Relaxed structures from a DFT study of these cases:
- tricarbonyl(trimethylenemethane)ruthenium adsorbed on a full inhibitor layer of butylphosphonic acid (bound by BuPO3H2 + OH* → PC4H10O3* + H2O; 4.5 per nm²) on hydroxylated monoclinic ZrO2(-111), with 4.5 bridging OH per nm²
- the reaction [C4H11O3P]* + Ru(tmm)(CO)3 → [C4H11O3P]Ru(tmm)(CO)2* + CO (Ru(tmm)(CO)3 = tricarbonyl(trimethylenemethane)ruthenium) at a full inhibitor layer of butylphosphonic acid (bound by BuPO3H2 + OH* → PC4H10O3* + H2O; 4.5 per nm²) on hydroxylated monoclinic ZrO2(-111), with 4.5 bridging OH per nm²
- the reaction O-H* + Ru(tmm)(CO)3 → O-Ru(CO)3(tmm·H)* (Ru(tmm)(CO)3 = tricarbonyl(trimethylenemethane)ruthenium) at a full inhibitor layer of butylphosphonic acid (bound by BuPO3H2 + OH* → PC4H10O3* + H2O; 4.5 per nm²) on hydroxylated monoclinic ZrO2(-111), with 4.5 bridging OH per nm²
- the reaction Ru(tmm)(CO)3 → Ru(tmm)(CO)2* + CO (Ru(tmm)(CO)3 = tricarbonyl(trimethylenemethane)ruthenium) at a full inhibitor layer of butylphosphonic acid (bound by BuPO3H2 + OH* → PC4H10O3* + H2O; 4.5 per nm²) on hydroxylated monoclinic ZrO2(-111), with 4.5 bridging OH per nm²
- tricarbonyl(trimethylenemethane)ruthenium adsorbed on a full inhibitor layer of butylphosphonic acid (bound by BuPO3H2 + OH* → PC4H10O3* + H2O; 4.5 per nm²), less one molecule per cell, on hydroxylated monoclinic ZrO2(-111), with 4.5 bridging OH per nm²
- the reaction [C4H11O3P]* + Ru(tmm)(CO)3 → [C4H11O3P]Ru(tmm)(CO)2* + CO (Ru(tmm)(CO)3 = tricarbonyl(trimethylenemethane)ruthenium) at a full inhibitor layer of butylphosphonic acid (bound by BuPO3H2 + OH* → PC4H10O3* + H2O; 4.5 per nm²), less one molecule per cell, on hydroxylated monoclinic ZrO2(-111), with 4.5 bridging OH per nm²
- the reaction O-H* + Ru(tmm)(CO)3 → O-Ru(CO)3(tmm·H)* (Ru(tmm)(CO)3 = tricarbonyl(trimethylenemethane)ruthenium) at a full inhibitor layer of butylphosphonic acid (bound by BuPO3H2 + OH* → PC4H10O3* + H2O; 4.5 per nm²), less one molecule per cell, on hydroxylated monoclinic ZrO2(-111), with 4.5 bridging OH per nm²
- the reaction Ru(tmm)(CO)3 → Ru(tmm)(CO)2* + CO (Ru(tmm)(CO)3 = tricarbonyl(trimethylenemethane)ruthenium) at a full inhibitor layer of butylphosphonic acid (bound by BuPO3H2 + OH* → PC4H10O3* + H2O; 4.5 per nm²), less one molecule per cell, on hydroxylated monoclinic ZrO2(-111), with 4.5 bridging OH per nm²

They can include metastable forms and reference structures, such as a clean host or a free molecule. Learned potentials proposed many of the starting structures, and made any amorphous part.

A slab (C27H63O91P5RuZr36), relaxed in r2SCAN+rVV10 with the first 45 atoms held:
223
Lattice="11.9703 0 0 -4.9808 11.1149 0 0 0 32.5" pbc="T T F"
H 0.136 2.003 6.001
H 6.455 5.707 6.001
H 0.808 9.414 6
H 7.439 2.711 6.131
H 1.79 6.416 6.131
H -3.862 10.115 6.135
O -0.314 2.757 6.399
O 6.005 6.461 6.4
O 0.357 10.167 6.4
O 7.946 3.331 6.665
O 2.297 7.037 6.664
O -3.355 10.739 6.665
O 10.665 0.424 7.316
O 5.014 4.129 7.315
O -0.636 7.834 7.316
O 4.149 0.677 7.63
O 8.146 0.699 7.563
Zr 9.684 2.355 7.648
O -1.501 4.382 7.631
O 2.496 4.404 7.561
Zr 4.033 6.059 7.648
O -3.155 8.109 7.562
O 4.819 8.087 7.63
Zr -1.617 9.764 7.648
Zr 3.741 2.632 8.046
Zr -1.91 6.337 8.046
Zr 4.411 10.042 8.046
Zr 6.226 0.108 8.101
Zr 0.575 3.813 8.1
Zr 6.894 7.518 8.101
O 1.751 2.014 8.175
O 8.07 5.719 8.178
O 2.42 9.424 8.178
Zr 0.501 0.4 8.405
Zr 6.821 4.106 8.405
Zr 1.17 7.811 8.405
O 5.89 2.14 8.743
O 0.24 5.845 8.743
O 6.559 9.55 8.743
O -0.659 2.231 9.026
O 5.661 5.936 9.027
O 0.01 9.641 9.027
O 8.57 3.07 9.241
O 2.919 6.775 9.241
O -2.731 10.48 9.241
O 3.813 3.045 9.987
O -1.843 6.73 9.99
O 4.47 10.44 9.978
O 6.685 0.198 10.315
O 1.028 3.903 10.318
O 7.352 7.607 10.318
O 0.236 0.311 10.537
O 6.569 4.029 10.549
O 0.914 7.721 10.539
Zr 5.539 2.049 10.878
Zr -0.106 5.75 10.886
Zr 6.215 9.45 10.867
O 4.245 0.468 10.991
O -1.407 4.169 11.036
O 4.906 7.869 11.01
Zr -0.271 2.337 11.144
Zr 0.409 9.742 11.118
Zr 8.62 3.556 11.249
Zr 6.06 6.058 11.163
Zr -2.674 10.961 11.236
Zr 2.973 7.251 11.261
O 9.748 1.738 11.437
O -1.533 9.155 11.429
O 4.112 5.441 11.456
Zr 8.439 0.151 11.581
Zr 2.802 3.86 11.59
Zr -2.834 7.569 11.597
O 1.806 1.879 11.809
O 8.13 5.591 11.864
O 2.446 9.274 11.867
O 7.304 2.006 12.102
O 1.665 5.683 12.095
O -3.973 9.394 12.076
O 5.13 10.251 12.438
O 4.513 2.866 12.492
O -1.109 6.613 12.492
O 0.478 10.28 13.14
O -0.157 2.834 13.181
O 6.162 6.595 13.178
O 8.952 3.704 13.432
O -2.298 11.108 13.411
O 3.297 7.379 13.462
O 8.06 0.065 13.694
O 2.472 3.738 13.733
O -3.169 7.515 13.715
O 0.162 0.197 13.841
Zr 1.504 1.731 13.916
Zr 7.876 5.513 13.986
Zr 2.199 9.182 14.01
O 6.524 3.949 14.14
O 0.896 7.596 14.18
Zr 7.671 2.103 14.274
Zr 2.052 5.761 14.299
Zr -3.625 9.544 14.257
Zr 5.194 10.77 14.437
Zr 4.593 3.413 14.505
Zr -1.095 7.065 14.546
O 5.781 1.484 14.742
Zr -1.322 3.631 14.681
O 0.125 5.111 14.674
Zr 5.029 7.389 14.72
O 6.466 8.948 14.699
Zr -0.551 10.954 14.671
O 9.688 1.668 14.761
O 4.127 5.401 14.851
O -1.6 9.117 14.964
O -2.349 5.478 15.087
O 3.95 9.188 15.088
O 3.267 1.715 15.152
O 6.919 6.325 15.736
O 1.008 9.917 15.729
O 0.548 2.018 15.821
O -3.543 10.769 16.11
H 3.29 1.562 16.154
H 0.643 9.159 16.213
O 7.941 3.061 16.283
O 2.006 6.176 16.382
O 10.953 0.087 16.491
P 0.398 0.677 16.615
O 4.849 3.362 16.724
O -0.356 7.134 16.659
O 10.399 3.414 16.819
O 5.083 7.35 16.915
P 6.368 6.582 17.154
H 9.798 0.864 17.274
P 9.036 2.911 17.329
P 0.798 6.372 17.296
H -0.391 4.487 17.417
H 5.67 4.538 17.353
O 3.877 1.137 17.488
O 9.133 1.413 17.799
H 7.586 8.49 17.796
P 4.559 2.414 17.901
O 0.325 4.981 17.884
O 6.16 5.234 17.902
H 8.55 7.027 17.929
H 6.445 1.412 18.249
C 7.565 7.455 18.155
C 0.694 1.058 18.344
H 1.768 0.923 18.497
H 0.475 2.123 18.476
H 2.729 3.702 18.541
H 1.899 8.108 18.488
H 8.702 4.871 18.555
O 5.915 2.1 18.68
C 8.72 3.815 18.837
C 1.393 7.181 18.776
H 10.78 0.392 19.149
C 3.638 3.397 19.076
H 7.026 10.268 19.138
H 7.723 3.569 19.203
H 4.221 4.312 19.226
H 2.171 6.515 19.168
C 11.844 0.22 19.323
H -1.18 3.749 19.476
H -0.266 8.317 19.552
C 7.264 7.374 19.656
H -0.41 6.587 19.8
C 0.302 7.42 19.819
C 9.796 3.564 19.896
H 7.17 6.322 19.944
H 6.29 7.835 19.86
O 1.656 10.688 19.995
H 9.781 2.508 20.189
H -2.654 7.639 20.243
H 2.66 1.883 20.269
H -3.598 9.104 20.32
C 3.294 2.761 20.417
C 8.332 8.029 20.525
C 0.187 0.546 20.776
H 1.671 4.105 20.796
H -2.359 5.498 20.796
H 0.143 1.634 20.912
H 4.206 2.403 20.903
H 1.215 0.251 21.018
C 9.608 4.451 21.119
C 1.522 11.084 21.06
C 0.847 7.55 21.237
C 2.578 3.767 21.313
H 1.615 8.33 21.269
H 6.591 3.065 21.432
H 3.21 4.658 21.42
H 10.159 0.193 21.529
H 1.353 6.617 21.511
H 8.619 4.274 21.555
H 6.225 9.9 21.598
C 6.203 10.983 21.728
H -0.303 4.522 21.778
H 8.696 1.928 22.001
C 8.084 7.785 22.009
H -0.763 8.789 21.983
C -1.283 4.236 22.169
H -1.019 7.067 22.217
C -0.261 7.852 22.234
H 8.208 6.728 22.256
H 7.066 8.064 22.29
C 6.227 2.814 22.422
H -1.224 3.186 22.467
H 1.582 2.343 22.617
H -3.201 8.36 22.633
C 2.221 3.225 22.69
H 5.297 3.282 22.721
H 11.415 0.084 22.774
Ru 6.33 0.61 22.859
C 4.461 0.244 23.039
C 8.285 1.689 22.973
H -1.468 4.826 23.069
O 3.342 0.026 23.155
H 3.116 2.929 23.243
H 1.695 3.973 23.287
H 0.114 7.93 23.257
C 7.157 2.432 23.437
H 8.977 1.272 23.694
C 1.98 10.127 23.693
O 2.411 9.205 24.217
C 6.567 1.946 24.646
H 5.642 2.392 24.99
H 7.214 1.54 25.414

A slab (C26H63O90P5RuZr36), relaxed in r2SCAN+rVV10 with the first 45 atoms held:
221
Lattice="11.9703 0 0 -4.9808 11.1149 0 0 0 32.5" pbc="T T F"
H 0.136 2.003 6.001
H 6.455 5.707 6.001
H 0.808 9.414 6
H 7.439 2.711 6.131
H 1.79 6.416 6.131
H -3.862 10.115 6.135
O -0.314 2.757 6.399
O 6.005 6.461 6.4
O 0.357 10.167 6.4
O 7.946 3.331 6.665
O 2.297 7.037 6.664
O -3.355 10.739 6.665
O 10.665 0.424 7.316
O 5.014 4.129 7.315
O -0.636 7.834 7.316
O 4.149 0.677 7.63
O 8.146 0.699 7.563
Zr 9.684 2.355 7.648
O -1.501 4.382 7.631
O 2.496 4.404 7.561
Zr 4.033 6.059 7.648
O -3.155 8.109 7.562
O 4.819 8.087 7.63
Zr -1.617 9.764 7.648
Zr 3.741 2.632 8.046
Zr -1.91 6.337 8.046
Zr 4.411 10.042 8.046
Zr 6.226 0.108 8.101
Zr 0.575 3.813 8.1
Zr 6.894 7.518 8.101
O 1.751 2.014 8.175
O 8.07 5.719 8.178
O 2.42 9.424 8.178
Zr 0.501 0.4 8.405
Zr 6.821 4.106 8.405
Zr 1.17 7.811 8.405
O 5.89 2.14 8.743
O 0.24 5.845 8.743
O 6.559 9.55 8.743
O -0.659 2.231 9.026
O 5.661 5.936 9.027
O 0.01 9.641 9.027
O 8.57 3.07 9.241
O 2.919 6.775 9.241
O -2.731 10.48 9.241
O 3.81 3.041 9.99
O -1.842 6.728 9.989
O 4.468 10.44 9.977
O 6.685 0.198 10.313
O 1.028 3.902 10.321
O 7.352 7.606 10.318
O 0.238 0.312 10.536
O 6.568 4.027 10.549
O 0.914 7.72 10.54
Zr 5.539 2.048 10.877
Zr -0.107 5.749 10.889
Zr 6.215 9.451 10.868
O 4.246 0.47 10.997
O -1.407 4.166 11.045
O 4.906 7.87 11.014
Zr -0.267 2.334 11.143
Zr 0.411 9.742 11.116
Zr 8.62 3.549 11.249
Zr 6.058 6.059 11.159
Zr -2.675 10.963 11.236
Zr 2.972 7.249 11.263
O 9.746 1.736 11.434
O 4.109 5.441 11.448
O -1.532 9.157 11.43
Zr 8.437 0.149 11.582
Zr 2.801 3.86 11.597
Zr -2.831 7.571 11.596
O 1.81 1.877 11.815
O 8.13 5.587 11.86
O 2.445 9.273 11.869
O 7.297 2.001 12.111
O 1.665 5.683 12.1
O -3.971 9.396 12.073
O 5.13 10.256 12.434
O 4.53 2.884 12.498
O -1.11 6.612 12.489
O 0.48 10.281 13.137
O -0.155 2.819 13.177
O 6.151 6.575 13.177
O 8.933 3.683 13.434
O -2.298 11.111 13.415
O 3.289 7.378 13.464
O 8.055 0.06 13.697
O 2.473 3.734 13.741
O -3.168 7.518 13.708
O 0.165 0.191 13.841
Zr 1.503 1.728 13.931
Zr 7.872 5.515 13.974
Zr 2.196 9.178 14.015
O 6.547 3.941 14.239
O 0.885 7.601 14.19
Zr 7.665 2.08 14.29
Zr 2.05 5.77 14.312
Zr -3.627 9.542 14.262
Zr 5.193 10.765 14.436
Zr 4.586 3.412 14.508
O 0.132 5.102 14.65
Zr -1.1 7.058 14.553
Zr -1.324 3.627 14.658
Zr 5.028 7.388 14.726
O 6.463 8.945 14.677
Zr -0.559 10.945 14.661
O 5.764 1.483 14.754
O 9.68 1.668 14.77
O 4.123 5.404 14.847
O -1.598 9.111 14.968
O -2.355 5.462 15.055
O 3.954 9.185 15.076
O 3.269 1.707 15.182
O 6.973 6.378 15.725
O 1.008 9.937 15.728
O 0.525 1.998 15.824
O -3.532 10.763 16.12
H 3.226 1.642 16.197
H 0.693 9.19 16.257
O 2.008 6.274 16.397
O 10.961 0.036 16.475
O 7.852 2.755 16.473
P 0.395 0.656 16.627
O 4.831 3.455 16.721
O -0.432 6.987 16.662
O 10.307 3.44 16.765
O 5.111 7.345 16.907
P 6.421 6.618 17.146
H 9.944 0.788 17.331
H -0.384 4.351 17.329
H 5.699 4.599 17.323
P 0.76 6.265 17.28
P 9.069 2.804 17.41
O 3.591 1.438 17.643
H 6.654 2.075 17.568
O 0.447 4.764 17.659
H 7.626 8.527 17.833
O 9.374 1.372 17.939
P 4.559 2.541 17.923
O 6.244 5.251 17.87
H 8.581 7.06 17.968
O 3.218 9.642 18.124
C 7.592 7.488 18.176
C 0.632 1.076 18.349
O 6.003 1.925 18.306
H 1.713 1.12 18.489
H 0.259 2.101 18.454
H 8.676 4.8 18.564
C 2.455 10.305 18.67
H 1.103 8.066 18.794
C 8.747 3.757 18.882
H 3.651 4.482 18.859
C 1.105 6.978 18.892
O -1.239 9.771 19.053
H 2.116 6.685 19.192
H 7.246 10.239 19.208
H 10.87 0.222 19.327
H 7.767 3.484 19.279
C 4.095 3.587 19.308
C -0.294 10.391 19.284
C -0.012 0.167 19.393
H -0.943 6.606 19.411
H -1.162 3.894 19.514
C 7.253 7.381 19.671
Ru 6.27 0.177 19.778
H 5.026 3.917 19.779
H 2.138 2.943 19.924
C 9.846 3.578 19.929
H 7.108 6.326 19.925
C 0.037 6.513 19.892
H 6.295 7.878 19.864
H 0.186 5.446 20.081
H 9.952 2.519 20.175
C 3.148 2.977 20.34
H -2.665 7.553 20.28
H -3.552 9.037 20.428
H 3.432 1.944 20.551
C 8.334 7.958 20.578
C 0.445 0.575 20.792
H 1.515 0.358 20.894
H 8.842 0.594 20.925
H 0.351 1.663 20.887
H 7.928 2.192 20.918
H -2.414 5.443 20.94
C 7.898 1.116 21.002
H -0.102 8.329 21.014
C 9.551 4.378 21.189
C 0.009 7.263 21.217
H 2.778 4.799 21.405
H 8.533 4.154 21.533
H 2.67 9.642 21.544
H 5.577 2.286 21.609
C 3.152 3.795 21.626
H 2.156 7.258 21.574
C 1.754 10.221 21.586
C 6.833 0.532 21.734
C 5.579 1.203 21.67
H -0.889 6.961 21.767
H 6.594 9.94 21.755
C 6.65 11.019 21.908
H 10.608 0.281 21.954
H 4.186 3.932 21.962
H -0.413 4.331 21.992
C 8.074 7.648 22.047
C 1.227 7.007 22.092
H 0.917 9.726 22.058
H 4.72 0.751 22.151
H 8.122 6.574 22.237
C -1.431 4.095 22.308
H 1.277 5.956 22.382
H 7.083 7.985 22.358
H 1.303 3.007 22.453
H 10.515 3.039 22.591
C 2.342 3.161 22.747
H -3.165 8.138 22.693
H 0.119 0.079 22.884
H 2.753 2.185 23.016
H 1.194 7.597 23.009
H -1.646 4.688 23.199
H 2.346 3.783 23.644
